Relaxed crystal structures

Cd2Ga2S5 (C2), relaxed in r2SCAN:
{"group": "I2", "cell": {"a": 9.05, "b": 5.602, "c": 8.374, "beta": 94.53}, "sites": [["Cd", "4c", 0.8991, 0.25, 0.2121], ["Ga", "4c", 0.2013, 0.7223, 0.1069], ["S", "2a", 0, 0.9511, 0], ["S", "4c", 0.804, 0.9938, 0.4266], ["S", "4c", 0.3777, -0.0003, 0.1878]]}

Cd3Ga2S6 (Fdd2), relaxed in r2SCAN:
{"group": "Fdd2", "cell": {"a": 23.806, "b": 7.898, "c": 10.976}, "sites": [["Cd", "8a", 0, 0, 0.5], ["Cd", "16b", 0.0794, 0.2396, 0.2719], ["Ga", "16b", 0.0826, 0.7684, 0.2625], ["S", "16b", 0.0879, 0.5192, 0.1413], ["S", "16b", 0.0782, 0.9845, 0.133], ["S", "16b", 0.0105, 0.7239, 0.3903]]}

Ga2S3 (Cc), relaxed in HSEsol:
{"group": "Cc", "cell": {"a": 11.128, "b": 6.396, "c": 6.996, "beta": 121.16}, "sites": [["Ga", "4a", 0.3333, 0.0671, 0], ["Ga", "4a", 0.6745, 0.0965, 0.0096], ["S", "4a", 0.1295, 0.0881, 0.3666], ["S", "4a", 0.4705, 0.0905, 0.3846], ["S", "4a", 0.8051, 0.0857, 0.3932]]}

CdGa4S7 (C2), relaxed in r2SCAN:
{"group": "C2", "cell": {"a": 12.285, "b": 5.328, "c": 8.222, "beta": 95.5}, "sites": [["Cd", "2b", 0, 0.25, 0.5], ["Ga", "4c", 0.138, 0.2539, 0.9339], ["Ga", "4c", 0.7157, 0.2439, 0.6441], ["S", "2a", 0, 0.0163, 0], ["S", "4c", 0.2831, 0.0054, 0.8549], ["S", "4c", 0.5733, 0.0294, 0.7335], ["S", "4c", 0.8488, 0.9702, 0.5816]]}

Ga2S3 (P63cm), relaxed in r2SCAN:
{"group": "P6_3cm", "cell": {"a": 12.715, "c": 6.094}, "sites": [["Ga", "12d", 0.4959, 0.1595, 0], ["S", "6c", 0.3286, 0, 0.8757], ["S", "12d", 0.492, 0.1619, 0.3822]]}

Ga2S3 (Cmc21), relaxed in HSEsol:
{"group": "Cmc2_1", "cell": {"a": 11.096, "b": 6.428, "c": 6.025}, "sites": [["Ga", "8b", 0.1592, 0.331, 0], ["S", "4a", 0, 0.1734, 0.8641], ["S", "8b", 0.1665, 0.3284, 0.3828]]}

Ga2S3 (I41md), relaxed in r2SCAN:
{"group": "I4_1md", "cell": {"a": 6.783, "c": 10.647}, "sites": [["Ga", "8b", 0, 0.2668, 0], ["S", "4a", 0, 0, 0.1212], ["S", "8b", 0, 0.2485, 0.7854]]}

Ga2S3 (P42nm), relaxed in HSEsol:
{"group": "P4_2nm", "cell": {"a": 9.188, "c": 5.946}, "sites": [["Ga", "8d", 0.073, 0.3532, 0], ["S", "4c", 0.1468, 0.1468, 0.8517], ["S", "8d", 0.0802, 0.3384, 0.3879]]}

Ga2S3 (P-4m2), relaxed in HSEsol:
{"group": "P-4m2", "cell": {"a": 7.23, "c": 11.227}, "sites": [["Ga", "4h", 0.2476, 0.2476, 0], ["Ga", "2e", 0, 0, 0.2491], ["Ga", "2g", 0, 0.5, 0.7529], ["S", "4j", 0.2509, 0, 0.3587], ["S", "4j", 0.2616, 0, 0.8762], ["S", "4k", 0.2607, 0.5, 0.8789]]}

CdGa2S4 (C2), relaxed in HSEsol:
{"group": "C2", "cell": {"a": 11.539, "b": 5.506, "c": 11.187, "beta": 118.84}, "sites": [["Cd", "4c", 0.6399, 0.25, 0.7075], ["Ga", "4c", 0.1183, 0.2518, 0.9393], ["Ga", "4c", 0.8717, 0.2635, 0.5632], ["S", "2a", 0, 0.0169, 0], ["S", "2b", 0, 0.0312, 0.5], ["S", "4c", 0.2649, 0.0372, 0.8965], ["S", "4c", 0.4877, 0.988, 0.7507], ["S", "4c", 0.7637, 0.9857, 0.6225]]}

Cd2Ga6S11 (C2), relaxed in r2SCAN:
{"group": "C2", "cell": {"a": 11.663, "b": 5.524, "c": 14.113, "beta": 108.16}, "sites": [["Cd", "4c", 0.1011, 0.25, 0.6521], ["Ga", "4c", 0.2766, 0.27, 0.9153], ["Ga", "4c", 0.5336, 0.2543, 0.8259], ["Ga", "4c", 0.3608, 0.2684, 0.549], ["S", "4c", 0.398, 0.028, 0.8646], ["S", "2b", 0, 0.5384, 0.5], ["S", "4c", 0.131, 0.0253, 0.952], ["S", "4c", 0.6842, 0.0397, 0.7913], ["S", "4c", 0.9407, 0.9941, 0.6872], ["S", "4c", 0.2397, 0.988, 0.5883]]}
